Relaxed structures from a DFT study of SiH3(NiPr2) adsorbed on bare Cu(111)

They can include metastable forms and reference structures, such as a clean host or a free molecule. Learned potentials proposed many of the starting structures, and made any amorphous part.

A slab (C6Cu64H17NSi), relaxed in r2SCAN+rVV10 with the first 32 atoms held:
89
Lattice="10.07 0 0 -5.035 8.7209 0 0 0 27" pbc="T T F"
Cu 0 1.454 5
Cu 2.518 1.454 5
Cu 5.035 1.454 5
Cu 7.553 1.454 5
Cu -1.259 3.634 5
Cu 1.259 3.634 5
Cu 3.776 3.634 5
Cu 6.294 3.634 5
Cu -2.518 5.814 5
Cu 0 5.814 5
Cu 2.518 5.814 5
Cu 5.035 5.814 5
Cu -3.776 7.994 5
Cu -1.259 7.994 5
Cu 1.259 7.994 5
Cu 3.776 7.994 5
Cu 1.259 0.727 7.056
Cu 3.776 0.727 7.056
Cu 6.294 0.727 7.056
Cu 8.811 0.727 7.056
Cu 0 2.907 7.056
Cu 2.518 2.907 7.056
Cu 5.035 2.907 7.056
Cu 7.553 2.907 7.056
Cu -1.259 5.087 7.056
Cu 1.259 5.087 7.056
Cu 3.776 5.087 7.056
Cu 6.294 5.087 7.056
Cu -2.518 7.267 7.056
Cu 0 7.267 7.056
Cu 2.518 7.267 7.056
Cu 5.035 7.267 7.056
Cu 2.494 0.013 9.114
Cu 4.989 0.019 9.107
Cu 7.516 0.023 9.086
Cu 10.036 0.021 9.082
Cu 1.221 2.201 9.091
Cu 3.742 2.196 9.102
Cu 6.258 2.2 9.091
Cu 8.774 2.2 9.084
Cu -0.04 4.39 9.103
Cu 2.483 4.38 9.094
Cu 5.005 4.383 9.102
Cu 7.512 4.389 9.102
Cu -1.304 6.567 9.141
Cu 1.214 6.563 9.102
Cu 3.74 6.565 9.089
Cu 6.268 6.556 9.109
Cu -0.051 1.481 11.121
Cu 2.458 1.51 11.119
Cu 4.99 1.498 11.123
Cu 7.506 1.484 11.12
Cu -1.299 3.63 11.099
Cu 6.231 3.649 11.123
Cu 1.217 3.659 11.122
Cu 3.725 3.663 11.134
Cu 2.476 5.839 11.117
Cu 4.954 5.838 11.119
Cu -3.856 8.044 11.114
Cu 1.243 8.033 11.104
Cu 3.732 8.027 11.117
Cu -2.591 5.819 11.187
Cu -0.019 5.83 11.158
Cu -1.299 8.05 11.203
H -2.787 5.507 12.753
H -1.083 8.265 12.796
Si -1.881 6.856 13.167
H 1.203 4.091 13.547
H -1.282 4.151 13.451
H 1.276 8.044 13.58
H 2.051 6.472 13.83
N -0.622 6.024 14.037
H -2.93 7.483 14.022
C -0.763 4.579 14.323
C 1.512 7.28 14.331
H 0.412 2.781 14.432
C 0.577 3.86 14.417
C 0.241 6.764 14.995
H -0.77 8.698 15.045
H 2.178 7.74 15.066
H 1.138 4.124 15.318
H -2.623 4.757 15.424
C -1.633 4.312 15.549
H -1.757 3.238 15.703
C -0.488 7.89 15.726
H 0.54 6.038 15.756
H -1.391 7.527 16.217
H -1.181 4.73 16.453
H 0.169 8.32 16.485

A slab (C6Cu64H17NSi), relaxed in r2SCAN+rVV10 with the first 32 atoms held:
89
Lattice="10.07 0 0 -5.035 8.7209 0 0 0 27" pbc="T T F"
Cu 0 1.454 5
Cu 2.518 1.454 5
Cu 5.035 1.454 5
Cu 7.553 1.454 5
Cu -1.259 3.634 5
Cu 1.259 3.634 5
Cu 3.776 3.634 5
Cu 6.294 3.634 5
Cu -2.518 5.814 5
Cu 0 5.814 5
Cu 2.518 5.814 5
Cu 5.035 5.814 5
Cu -3.776 7.994 5
Cu -1.259 7.994 5
Cu 1.259 7.994 5
Cu 3.776 7.994 5
Cu 1.259 0.727 7.056
Cu 3.776 0.727 7.056
Cu 6.294 0.727 7.056
Cu 8.811 0.727 7.056
Cu 0 2.907 7.056
Cu 2.518 2.907 7.056
Cu 5.035 2.907 7.056
Cu 7.553 2.907 7.056
Cu -1.259 5.087 7.056
Cu 1.259 5.087 7.056
Cu 3.776 5.087 7.056
Cu 6.294 5.087 7.056
Cu -2.518 7.267 7.056
Cu 0 7.267 7.056
Cu 2.518 7.267 7.056
Cu 5.035 7.267 7.056
Cu 2.478 0.018 9.086
Cu 4.997 0.014 9.091
Cu 7.519 0.021 9.09
Cu 10.034 0.018 9.085
Cu 1.22 2.213 9.107
Cu 3.737 2.197 9.094
Cu 6.258 2.201 9.096
Cu 8.777 2.198 9.09
Cu -0.028 4.386 9.137
Cu 2.471 4.377 9.118
Cu 4.999 4.382 9.087
Cu 7.52 4.384 9.088
Cu -1.284 6.555 9.106
Cu 1.217 6.554 9.116
Cu 3.733 6.558 9.097
Cu 6.256 6.563 9.083
Cu -0.067 1.457 11.109
Cu 2.472 1.465 11.12
Cu 4.991 1.481 11.129
Cu 7.5 1.482 11.131
Cu -1.345 3.642 11.112
Cu 3.76 3.648 11.105
Cu 6.247 3.658 11.123
Cu -2.599 5.84 11.11
Cu 4.99 5.842 11.113
Cu -3.83 8.02 11.119
Cu -1.316 8.04 11.121
Cu 3.726 8.024 11.119
Cu 1.215 8.057 11.102
Cu 1.212 3.635 11.205
Cu 2.496 5.85 11.15
Cu -0.069 5.866 11.197
H 1.38 3.4 12.804
H -0.228 6.169 12.771
Si 0.626 4.812 13.193
H 1.295 7.496 13.487
H 3.781 7.469 13.543
H 3.732 3.533 13.583
H 4.553 5.081 13.83
H -0.447 4.198 14.027
N 1.898 5.605 14.073
C 3.998 4.287 14.334
H 8.089 0.087 14.439
C 1.812 7.054 14.352
C 3.179 7.723 14.423
C 2.749 4.835 15.015
H 1.682 2.933 15.061
H 4.66 3.806 15.059
H 3.744 7.44 15.314
H -0.034 6.947 15.485
C 0.973 7.358 15.591
C 1.994 3.726 15.746
H 0.89 8.436 15.741
H 3.077 5.546 15.778
H 1.106 4.115 16.247
H 2.644 3.271 16.496
H 1.425 6.928 16.489

A slab (C6Cu64H17NSi), relaxed in r2SCAN+rVV10 with the first 32 atoms held:
89
Lattice="10.07 0 0 -5.035 8.7209 0 0 0 27" pbc="T T F"
Cu 0 1.454 5
Cu 2.518 1.454 5
Cu 5.035 1.454 5
Cu 7.553 1.454 5
Cu -1.259 3.634 5
Cu 1.259 3.634 5
Cu 3.776 3.634 5
Cu 6.294 3.634 5
Cu -2.518 5.814 5
Cu 0 5.814 5
Cu 2.518 5.814 5
Cu 5.035 5.814 5
Cu -3.776 7.994 5
Cu -1.259 7.994 5
Cu 1.259 7.994 5
Cu 3.776 7.994 5
Cu 1.259 0.727 7.056
Cu 3.776 0.727 7.056
Cu 6.294 0.727 7.056
Cu 8.811 0.727 7.056
Cu 0 2.907 7.056
Cu 2.518 2.907 7.056
Cu 5.035 2.907 7.056
Cu 7.553 2.907 7.056
Cu -1.259 5.087 7.056
Cu 1.259 5.087 7.056
Cu 3.776 5.087 7.056
Cu 6.294 5.087 7.056
Cu -2.518 7.267 7.056
Cu 0 7.267 7.056
Cu 2.518 7.267 7.056
Cu 5.035 7.267 7.056
Cu 2.479 0.017 9.082
Cu 4.996 0.018 9.086
Cu 7.515 0.017 9.097
Cu 10.035 0.02 9.091
Cu 1.224 2.206 9.102
Cu 3.739 2.212 9.102
Cu 6.254 2.2 9.096
Cu 8.774 2.2 9.096
Cu -0.029 4.38 9.102
Cu 2.485 4.385 9.143
Cu 4.99 4.377 9.105
Cu 7.516 4.385 9.086
Cu -1.298 6.563 9.083
Cu 1.233 6.554 9.111
Cu 3.727 6.554 9.112
Cu 6.255 6.563 9.082
Cu 2.457 1.449 11.097
Cu -0.058 1.478 11.124
Cu 4.992 1.466 11.121
Cu 7.504 1.482 11.132
Cu -1.319 3.658 11.118
Cu 6.273 3.66 11.113
Cu -2.576 5.845 11.116
Cu -0.087 5.85 11.103
Cu 5.012 5.862 11.11
Cu -3.829 8.022 11.123
Cu -1.317 8.022 11.119
Cu 1.202 8.041 11.123
Cu 3.734 8.049 11.115
Cu 1.174 3.647 11.157
Cu 3.745 3.642 11.188
Cu 2.455 5.87 11.213
H 3.939 3.341 12.758
H 2.262 6.064 12.816
Si 3.052 4.673 13.194
H 2.479 1.967 13.479
H -0.004 1.883 13.56
H -0.124 5.82 13.577
H -0.877 4.238 13.831
H 4.107 5.302 14.039
N 1.8 3.833 14.062
C 1.952 2.39 14.348
C -0.355 5.057 14.332
C 0.618 1.66 14.435
H 0.793 0.582 14.454
C 0.92 4.566 15.008
H 1.901 6.515 15.049
H -1.034 5.511 15.059
H 0.049 1.921 15.331
H 3.805 2.584 15.459
C 2.818 2.131 15.579
H 2.95 1.058 15.735
C 1.627 5.709 15.735
H 0.628 3.842 15.773
H 2.532 5.361 16.236
H 2.357 2.546 16.48
H 0.959 6.135 16.486

A slab (C6Cu64H17NSi), relaxed in r2SCAN+rVV10 with the first 32 atoms held:
89
Lattice="10.07 0 0 -5.035 8.7209 0 0 0 27" pbc="T T F"
Cu 0 1.454 5
Cu 2.518 1.454 5
Cu 5.035 1.454 5
Cu 7.553 1.454 5
Cu -1.259 3.634 5
Cu 1.259 3.634 5
Cu 3.776 3.634 5
Cu 6.294 3.634 5
Cu -2.518 5.814 5
Cu 0 5.814 5
Cu 2.518 5.814 5
Cu 5.035 5.814 5
Cu -3.776 7.994 5
Cu -1.259 7.994 5
Cu 1.259 7.994 5
Cu 3.776 7.994 5
Cu 1.259 0.727 7.056
Cu 3.776 0.727 7.056
Cu 6.294 0.727 7.056
Cu 8.811 0.727 7.056
Cu 0 2.907 7.056
Cu 2.518 2.907 7.056
Cu 5.035 2.907 7.056
Cu 7.553 2.907 7.056
Cu -1.259 5.087 7.056
Cu 1.259 5.087 7.056
Cu 3.776 5.087 7.056
Cu 6.294 5.087 7.056
Cu -2.518 7.267 7.056
Cu 0 7.267 7.056
Cu 2.518 7.267 7.056
Cu 5.035 7.267 7.056
Cu 2.482 0.019 9.093
Cu 4.999 0.022 9.089
Cu 7.516 0.028 9.091
Cu 10.034 0.018 9.086
Cu 1.228 2.201 9.098
Cu 3.744 2.211 9.102
Cu 6.254 2.222 9.119
Cu 8.781 2.213 9.115
Cu -0.046 4.38 9.108
Cu 2.495 4.386 9.092
Cu 5.017 4.38 9.078
Cu 7.523 4.377 9.132
Cu -1.301 6.559 9.102
Cu 1.228 6.566 9.084
Cu 3.75 6.557 9.1
Cu 6.251 6.55 9.111
Cu -0.025 1.451 11.118
Cu 2.473 1.471 11.13
Cu 4.981 1.469 11.111
Cu 7.499 1.473 11.118
Cu 1.241 3.658 11.111
Cu -2.568 5.88 11.145
Cu -0.029 5.873 11.106
Cu 2.452 5.86 11.124
Cu -3.83 8.023 11.127
Cu -1.308 8.034 11.128
Cu 1.21 8.03 11.122
Cu 3.728 8.027 11.125
Cu -1.256 3.642 11.212
Cu 3.723 3.655 11.155
Cu 4.957 5.853 11.176
Cu 6.244 3.701 11.254
H 4.883 4.394 12.117
H -0.876 3.792 12.849
Si 7.64 4.197 13.122
H 7.454 1.531 13.293
H -2.314 5.574 13.68
H 5.026 1.632 13.766
H 5.753 0.088 14.233
C 7.117 1.757 14.324
N 7.123 3.219 14.433
C 5.723 1.156 14.463
H 4.616 4.125 14.94
H 5.653 5.553 14.866
H 8.158 0.029 15.088
H 9.128 1.512 15.083
C 8.13 1.107 15.26
H 5.327 1.269 15.475
C 5.397 4.676 15.467
C 6.621 3.794 15.697
H -2.022 5.416 15.926
H 7.868 1.274 16.308
H 6.306 2.945 16.309
H 4.996 5.029 16.419
C -2.354 4.528 16.467
H -1.49 3.881 16.623
H -2.728 4.85 17.442

A slab (C6Cu64H17NSi), relaxed in r2SCAN+rVV10 with the first 32 atoms held:
89
Lattice="10.07 0 0 -5.035 8.7209 0 0 0 27" pbc="T T F"
Cu 0 1.454 5
Cu 2.518 1.454 5
Cu 5.035 1.454 5
Cu 7.553 1.454 5
Cu -1.259 3.634 5
Cu 1.259 3.634 5
Cu 3.776 3.634 5
Cu 6.294 3.634 5
Cu -2.518 5.814 5
Cu 0 5.814 5
Cu 2.518 5.814 5
Cu 5.035 5.814 5
Cu -3.776 7.994 5
Cu -1.259 7.994 5
Cu 1.259 7.994 5
Cu 3.776 7.994 5
Cu 1.259 0.727 7.056
Cu 3.776 0.727 7.056
Cu 6.294 0.727 7.056
Cu 8.811 0.727 7.056
Cu 0 2.907 7.056
Cu 2.518 2.907 7.056
Cu 5.035 2.907 7.056
Cu 7.553 2.907 7.056
Cu -1.259 5.087 7.056
Cu 1.259 5.087 7.056
Cu 3.776 5.087 7.056
Cu 6.294 5.087 7.056
Cu -2.518 7.267 7.056
Cu 0 7.267 7.056
Cu 2.518 7.267 7.056
Cu 5.035 7.267 7.056
Cu 2.49 0.015 9.101
Cu 5.002 0.023 9.095
Cu 7.511 0.038 9.114
Cu 10.033 0.017 9.091
Cu 1.223 2.204 9.094
Cu 3.745 2.198 9.101
Cu 6.264 2.2 9.083
Cu 8.777 2.199 9.073
Cu -0.053 4.383 9.128
Cu 2.484 4.384 9.098
Cu 5.016 4.369 9.119
Cu 7.517 4.396 9.12
Cu -1.302 6.552 9.107
Cu 1.222 6.562 9.089
Cu 3.74 6.563 9.086
Cu 6.268 6.553 9.117
Cu -0.036 1.476 11.111
Cu 2.473 1.49 11.119
Cu 4.977 1.476 11.113
Cu 1.217 3.66 11.125
Cu 3.724 3.658 11.136
Cu 2.475 5.841 11.132
Cu 4.954 5.835 11.119
Cu -3.844 8.045 11.119
Cu -1.283 8.029 11.148
Cu 1.224 8.027 11.13
Cu 3.725 8.02 11.125
Cu 7.505 1.468 11.172
Cu -1.298 3.631 11.159
Cu 6.232 3.636 11.178
Cu -2.606 5.844 11.216
Cu -0.021 5.847 11.151
H 7.524 2.885 12.098
H -2.649 5.644 12.888
Si -1.47 6.735 13.081
H -3.717 8.15 13.331
H -0.349 5.913 13.628
H 2.563 1.557 13.676
H 0.871 1.636 14.185
C -3.302 8.384 14.331
C 1.84 1.182 14.408
N -2.005 7.708 14.394
H 5.05 0.783 14.589
H 0.768 7.906 14.582
H 5.675 6.745 15.229
H 4.803 8.288 15.222
C 0.171 8.6 15.181
H 2.148 1.524 15.399
C -4.287 7.824 15.353
C -1.163 7.971 15.576
H -0.401 5.963 15.895
H 5.789 0.138 16.068
H -1.709 8.701 16.18
C -0.97 6.723 16.434
H -3.953 8.025 16.374
H -1.933 6.293 16.713
H -0.421 6.971 17.345

A slab (C6Cu64H17NSi), relaxed in r2SCAN+rVV10 with the first 32 atoms held:
89
Lattice="10.07 0 0 -5.035 8.7209 0 0 0 27" pbc="T T F"
Cu 0 1.454 5
Cu 2.518 1.454 5
Cu 5.035 1.454 5
Cu 7.553 1.454 5
Cu -1.259 3.634 5
Cu 1.259 3.634 5
Cu 3.776 3.634 5
Cu 6.294 3.634 5
Cu -2.518 5.814 5
Cu 0 5.814 5
Cu 2.518 5.814 5
Cu 5.035 5.814 5
Cu -3.776 7.994 5
Cu -1.259 7.994 5
Cu 1.259 7.994 5
Cu 3.776 7.994 5
Cu 1.259 0.727 7.056
Cu 3.776 0.727 7.056
Cu 6.294 0.727 7.056
Cu 8.811 0.727 7.056
Cu 0 2.907 7.056
Cu 2.518 2.907 7.056
Cu 5.035 2.907 7.056
Cu 7.553 2.907 7.056
Cu -1.259 5.087 7.056
Cu 1.259 5.087 7.056
Cu 3.776 5.087 7.056
Cu 6.294 5.087 7.056
Cu -2.518 7.267 7.056
Cu 0 7.267 7.056
Cu 2.518 7.267 7.056
Cu 5.035 7.267 7.056
Cu 2.49 0.008 9.103
Cu 4.995 0.014 9.109
Cu 7.517 0.019 9.097
Cu 10.031 0.033 9.118
Cu 1.209 2.198 9.119
Cu 3.744 2.202 9.088
Cu 6.263 2.203 9.085
Cu 8.784 2.189 9.107
Cu -0.036 4.395 9.096
Cu 2.478 4.38 9.103
Cu 5.001 4.38 9.087
Cu 7.535 4.381 9.112
Cu -1.291 6.555 9.073
Cu 1.214 6.559 9.115
Cu 3.744 6.558 9.085
Cu 6.269 6.553 9.101
Cu 2.498 1.477 11.102
Cu 4.983 1.486 11.124
Cu 7.472 1.477 11.116
Cu -1.288 3.656 11.149
Cu 1.216 3.702 11.141
Cu 3.733 3.663 11.12
Cu 6.242 3.669 11.111
Cu 2.472 5.85 11.127
Cu 4.988 5.835 11.121
Cu -3.831 8.008 11.119
Cu 1.221 8.034 11.135
Cu 3.708 7.993 11.118
Cu -0.054 1.428 11.228
Cu -2.562 5.846 11.174
Cu -0.06 5.869 11.185
Cu -1.302 8.026 11.18
H -1.325 6.598 12.126
H 0.121 1.273 12.884
Si -0.183 2.865 13.079
H 7.447 1.8 13.333
H 1.115 3.375 13.618
H 6.412 4.018 13.71
H 5.387 2.681 14.249
C 7.501 2.253 14.341
N -1.272 2.935 14.404
C 6.321 3.212 14.446
H 0.146 5.316 14.697
H -1.594 5.604 14.77
H 8.23 0.404 15.196
H 6.466 0.569 15.204
C 7.407 1.106 15.341
C -0.747 5.183 15.314
H 6.247 3.664 15.439
C -0.981 3.708 15.627
H 1.11 3.179 15.877
H -1.88 3.64 16.246
H -0.603 5.753 16.235
H 7.439 1.472 16.371
C 0.171 3.104 16.427
H -0.017 2.051 16.641
H 0.292 3.635 17.374

The free adsorbate (C6H17NSi), relaxed in r2SCAN+rVV10:
25
C6H17NSi
Si -1.337 0.853 -1.564
H -1.586 -0.043 -2.722
H -0.733 2.127 -2.027
H -2.672 1.195 -0.986
C -1.135 -1.639 1.116
C -0.463 -1.376 -0.233
C 0.831 -2.173 -0.379
N -0.257 0.054 -0.497
C 0.632 0.781 0.423
C 1.845 1.351 -0.309
C -0.107 1.868 1.202
H -0.496 -1.324 1.945
H -2.079 -1.097 1.189
H -1.338 -2.704 1.245
H -1.148 -1.728 -1.012
H 1.568 -1.879 0.371
H 1.267 -2.016 -1.366
H 0.639 -3.24 -0.249
H 0.999 0.052 1.15
H 1.534 2.09 -1.05
H 2.386 0.559 -0.828
H 2.527 1.842 0.39
H -0.957 1.45 1.742
H 0.558 2.352 1.921
H -0.48 2.644 0.528

A slab (C6Cu64H17NSi), relaxed in rev-vdW-DF2 with the first 32 atoms held:
89
Lattice="10.204 0 0 -5.102 8.8369 0 0 0 27.3591" pbc="T T F"
Cu 0 1.473 5.066
Cu 2.551 1.473 5.066
Cu 5.102 1.473 5.066
Cu 7.653 1.473 5.066
Cu -1.276 3.682 5.066
Cu 1.276 3.682 5.066
Cu 3.826 3.682 5.066
Cu 6.378 3.682 5.066
Cu -2.551 5.891 5.066
Cu 0 5.891 5.066
Cu 2.551 5.891 5.066
Cu 5.102 5.891 5.066
Cu -3.826 8.1 5.066
Cu -1.276 8.1 5.066
Cu 1.276 8.1 5.066
Cu 3.826 8.1 5.066
Cu 1.276 0.737 7.15
Cu 3.826 0.737 7.15
Cu 6.378 0.737 7.15
Cu 8.928 0.737 7.15
Cu 0 2.946 7.15
Cu 2.551 2.946 7.15
Cu 5.102 2.946 7.15
Cu 7.653 2.946 7.15
Cu -1.276 5.155 7.15
Cu 1.276 5.155 7.15
Cu 3.826 5.155 7.15
Cu 6.378 5.155 7.15
Cu -2.551 7.364 7.15
Cu 0 7.364 7.15
Cu 2.552 7.364 7.15
Cu 5.102 7.364 7.15
Cu 2.529 0.013 9.233
Cu 5.056 0.018 9.227
Cu 7.618 0.024 9.203
Cu 10.168 0.022 9.2
Cu 1.238 2.228 9.208
Cu 3.793 2.226 9.22
Cu 6.343 2.229 9.209
Cu 8.891 2.228 9.202
Cu -0.038 4.444 9.214
Cu 2.518 4.438 9.213
Cu 5.072 4.44 9.22
Cu 7.614 4.449 9.224
Cu 1.236 6.65 9.214
Cu 6.354 6.642 9.231
Cu 3.792 6.652 9.207
Cu -1.321 6.655 9.256
Cu -1.312 3.679 11.246
Cu 1.261 8.136 11.247
Cu -0.049 1.501 11.272
Cu 2.493 1.529 11.267
Cu 5.059 1.515 11.269
Cu 7.609 1.501 11.271
Cu 1.235 3.708 11.269
Cu 3.777 3.711 11.283
Cu 6.319 3.697 11.269
Cu -2.613 5.9 11.334
Cu -0.013 5.904 11.279
Cu 2.511 5.916 11.268
Cu 5.024 5.914 11.266
Cu 3.781 8.132 11.268
Cu -3.91 8.152 11.254
Cu -1.314 8.15 11.345
H -2.798 5.63 12.937
H -1.152 8.367 12.968
Si -1.959 6.987 13.378
H -1.341 4.298 13.711
H 1.139 4.273 13.819
H 1.194 8.182 13.845
H -3.066 7.647 14.146
H 1.952 6.605 14.172
N -0.741 6.187 14.334
C -0.843 4.732 14.6
C 1.404 7.439 14.634
H 0.382 2.958 14.749
C 0.521 4.049 14.704
H 4.2 0.069 15.221
C 0.104 6.957 15.285
H 2.06 7.919 15.378
H 1.081 4.351 15.603
H -2.734 4.846 15.679
C -1.726 4.425 15.815
C -0.64 8.121 15.949
H -1.823 3.338 15.957
H 0.376 6.257 16.092
H -1.564 7.78 16.437
H -1.299 4.848 16.738
H 0.004 8.587 16.711

A slab (C6Cu64H17NSi), relaxed in vdW-DF2 with the first 32 atoms held:
89
Lattice="10.6168 0 0 -5.3084 9.1944 0 0 0 28.4661" pbc="T T F"
Cu 0 1.533 5.271
Cu 2.655 1.533 5.271
Cu 5.308 1.533 5.271
Cu 7.963 1.533 5.271
Cu -1.327 3.831 5.271
Cu 1.327 3.831 5.271
Cu 3.981 3.831 5.271
Cu 6.636 3.831 5.271
Cu -2.655 6.13 5.271
Cu 0 6.13 5.271
Cu 2.655 6.13 5.271
Cu 5.308 6.13 5.271
Cu -3.981 8.428 5.271
Cu -1.327 8.428 5.271
Cu 1.327 8.428 5.271
Cu 3.981 8.428 5.271
Cu 1.327 0.766 7.439
Cu 3.981 0.766 7.439
Cu 6.636 0.766 7.439
Cu 9.289 0.766 7.439
Cu 0 3.065 7.439
Cu 2.655 3.065 7.439
Cu 5.308 3.065 7.439
Cu 7.963 3.065 7.439
Cu -1.327 5.363 7.439
Cu 1.327 5.363 7.439
Cu 3.981 5.363 7.439
Cu 6.636 5.363 7.439
Cu -2.655 7.662 7.439
Cu 0 7.662 7.439
Cu 2.655 7.662 7.439
Cu 5.308 7.662 7.439
Cu 2.63 0.014 9.587
Cu 5.285 0.016 9.587
Cu 7.941 0.015 9.588
Cu 10.593 0.014 9.584
Cu 1.303 2.311 9.587
Cu 3.958 2.313 9.589
Cu 6.612 2.312 9.588
Cu 9.266 2.31 9.586
Cu -0.024 4.609 9.584
Cu 2.632 4.611 9.587
Cu 5.285 4.611 9.589
Cu 7.937 4.613 9.591
Cu -1.354 6.91 9.593
Cu 1.306 6.911 9.584
Cu 3.959 6.911 9.586
Cu 6.613 6.909 9.593
Cu -0.025 1.544 11.743
Cu 2.63 1.548 11.744
Cu 5.285 1.549 11.746
Cu 7.94 1.546 11.748
Cu -1.352 3.839 11.731
Cu 1.304 3.845 11.734
Cu 3.958 3.845 11.746
Cu 6.609 3.842 11.744
Cu -0.017 6.142 11.725
Cu 2.634 6.144 11.737
Cu 5.282 6.144 11.744
Cu -4.008 8.447 11.737
Cu -1.349 8.45 11.738
Cu 1.305 8.446 11.735
Cu 3.959 8.443 11.744
Cu -2.679 6.141 11.755
H 0.939 4.094 14.413
H -2.498 6.113 14.413
H 2.093 6.545 14.737
H -1.36 8.22 14.844
H 1.257 8.093 14.914
H 0.578 2.704 15.449
C 0.759 3.783 15.445
H -1.329 4.237 15.423
Si -1.765 6.917 15.426
C 1.771 7.296 15.462
N -0.351 6.013 15.889
H 2.661 7.727 15.931
H 1.669 3.969 16.022
C -0.463 4.528 16.029
C 0.84 6.667 16.523
H -2.73 7.21 16.527
H 1.404 5.878 17.026
H -0.083 8.55 17.174
H -0.891 3.002 17.536
C -0.747 4.084 17.486
C 0.451 7.699 17.607
H -1.648 4.569 17.869
H 0.086 4.34 18.148
H 1.346 8.09 18.096
H -0.188 7.246 18.368

A slab (C6Cu64H17NSi), relaxed in rev-vdW-DF2 with the first 32 atoms held:
89
Lattice="10.204 0 0 -5.102 8.8369 0 0 0 27.3591" pbc="T T F"
Cu 0 1.473 5.066
Cu 2.551 1.473 5.066
Cu 5.102 1.473 5.066
Cu 7.653 1.473 5.066
Cu -1.276 3.682 5.066
Cu 1.276 3.682 5.066
Cu 3.826 3.682 5.066
Cu 6.378 3.682 5.066
Cu -2.551 5.891 5.066
Cu 0 5.891 5.066
Cu 2.551 5.891 5.066
Cu 5.102 5.891 5.066
Cu -3.826 8.1 5.066
Cu -1.276 8.1 5.066
Cu 1.276 8.1 5.066
Cu 3.826 8.1 5.066
Cu 1.276 0.737 7.15
Cu 3.826 0.737 7.15
Cu 6.378 0.737 7.15
Cu 8.928 0.737 7.15
Cu 0 2.946 7.15
Cu 2.551 2.946 7.15
Cu 5.102 2.946 7.15
Cu 7.653 2.946 7.15
Cu -1.276 5.155 7.15
Cu 1.276 5.155 7.15
Cu 3.826 5.155 7.15
Cu 6.378 5.155 7.15
Cu -2.551 7.364 7.15
Cu 0 7.364 7.15
Cu 2.552 7.364 7.15
Cu 5.102 7.364 7.15
Cu 2.528 0.011 9.22
Cu 5.069 0.018 9.216
Cu 7.614 0.039 9.232
Cu 10.168 0.016 9.207
Cu 1.242 2.232 9.211
Cu 3.797 2.226 9.218
Cu 6.35 2.229 9.202
Cu 8.896 2.226 9.191
Cu -0.052 4.438 9.244
Cu 2.519 4.441 9.215
Cu 5.085 4.425 9.237
Cu 7.62 4.454 9.239
Cu -1.318 6.638 9.227
Cu 1.243 6.649 9.204
Cu 3.791 6.649 9.204
Cu 6.354 6.638 9.237
Cu -0.031 1.494 11.259
Cu 2.511 1.505 11.26
Cu 5.047 1.492 11.257
Cu 7.608 1.484 11.321
Cu -1.309 3.68 11.304
Cu 1.236 3.706 11.273
Cu 3.777 3.704 11.284
Cu 6.316 3.686 11.327
Cu -0.014 5.921 11.283
Cu 2.512 5.916 11.279
Cu 5.024 5.911 11.268
Cu -1.295 8.13 11.307
Cu 1.248 8.131 11.275
Cu 3.78 8.125 11.275
Cu -3.893 8.151 11.264
Cu -2.641 5.922 11.361
H 7.627 2.931 12.236
H -2.667 5.737 13.071
Si -1.465 6.802 13.253
H -3.674 8.297 13.533
H -0.347 5.96 13.795
H 2.719 1.561 13.892
H 1.032 1.671 14.454
C -3.246 8.505 14.542
C 2.002 1.187 14.643
N -1.96 7.793 14.584
H 0.837 7.928 14.741
H 5.214 0.716 14.785
H 5.828 6.867 15.425
H 4.985 8.44 15.445
C 0.255 8.628 15.363
H 2.347 1.507 15.639
C -4.241 7.949 15.564
C -1.094 8.018 15.762
H -0.358 5.98 16.052
H 5.957 0.023 16.256
H -1.618 8.756 16.391
C -0.919 6.748 16.605
H -3.896 8.128 16.595
H -1.895 6.327 16.882
H -0.362 6.977 17.526

A slab (C6Cu64H17NSi), relaxed in vdW-DF2 with the first 32 atoms held:
89
Lattice="10.6168 0 0 -5.3084 9.1944 0 0 0 28.4661" pbc="T T F"
Cu 0 1.533 5.271
Cu 2.655 1.533 5.271
Cu 5.308 1.533 5.271
Cu 7.963 1.533 5.271
Cu -1.327 3.831 5.271
Cu 1.327 3.831 5.271
Cu 3.981 3.831 5.271
Cu 6.636 3.831 5.271
Cu -2.655 6.13 5.271
Cu 0 6.13 5.271
Cu 2.655 6.13 5.271
Cu 5.308 6.13 5.271
Cu -3.981 8.428 5.271
Cu -1.327 8.428 5.271
Cu 1.327 8.428 5.271
Cu 3.981 8.428 5.271
Cu 1.327 0.766 7.439
Cu 3.981 0.766 7.439
Cu 6.636 0.766 7.439
Cu 9.289 0.766 7.439
Cu 0 3.065 7.439
Cu 2.655 3.065 7.439
Cu 5.308 3.065 7.439
Cu 7.963 3.065 7.439
Cu -1.327 5.363 7.439
Cu 1.327 5.363 7.439
Cu 3.981 5.363 7.439
Cu 6.636 5.363 7.439
Cu -2.655 7.662 7.439
Cu 0 7.662 7.439
Cu 2.655 7.662 7.439
Cu 5.308 7.662 7.439
Cu 7.93 0.043 9.614
Cu 10.592 0.008 9.581
Cu 1.305 2.318 9.579
Cu 3.957 2.31 9.584
Cu 6.611 2.31 9.578
Cu 9.265 2.313 9.571
Cu -0.054 4.606 9.613
Cu 2.63 4.618 9.579
Cu 5.307 4.599 9.607
Cu 7.941 4.62 9.583
Cu -1.347 6.928 9.598
Cu 1.302 6.915 9.574
Cu 3.952 6.912 9.58
Cu 6.612 6.915 9.587
Cu -2.656 9.193 9.611
Cu -0.046 9.193 9.615
Cu -0.004 1.536 11.711
Cu 5.255 1.543 11.706
Cu 2.628 1.557 11.716
Cu 1.297 3.855 11.727
Cu 3.954 3.855 11.734
Cu -0.014 6.141 11.721
Cu 2.632 6.147 11.742
Cu 5.274 6.146 11.738
Cu -2.691 6.17 11.708
Cu 1.312 8.447 11.727
Cu 3.951 8.447 11.744
Cu -4.027 8.451 11.739
Cu 7.937 1.532 11.804
Cu -1.337 3.857 11.804
Cu 6.59 3.861 11.816
Cu -1.356 8.428 11.989
H 7.944 3.077 12.65
Si -1.384 7.835 14.337
H 2.406 2.186 14.367
H -2.412 6.784 14.576
H 5.205 2.016 14.684
H -0.059 7.302 14.74
H -3.73 9.035 14.781
H 6.248 0.599 14.877
H 0.855 2.108 15.212
C 1.923 1.887 15.3
C 5.651 1.339 15.417
N -1.761 9.13 15.452
C 2.124 0.377 15.567
H 6.331 1.918 16.048
H 2.323 2.505 16.107
C 4.562 0.662 16.278
H 4.025 1.455 16.802
H 0.479 8.149 16.901
C -3.8 9.152 16.923
H 0.448 0.222 16.953
H -3.707 8.074 17.069
C -0.12 8.94 17.357
H 2.005 0.463 17.755
H 5.84 0.33 18.012
H -0.896 8.474 17.968
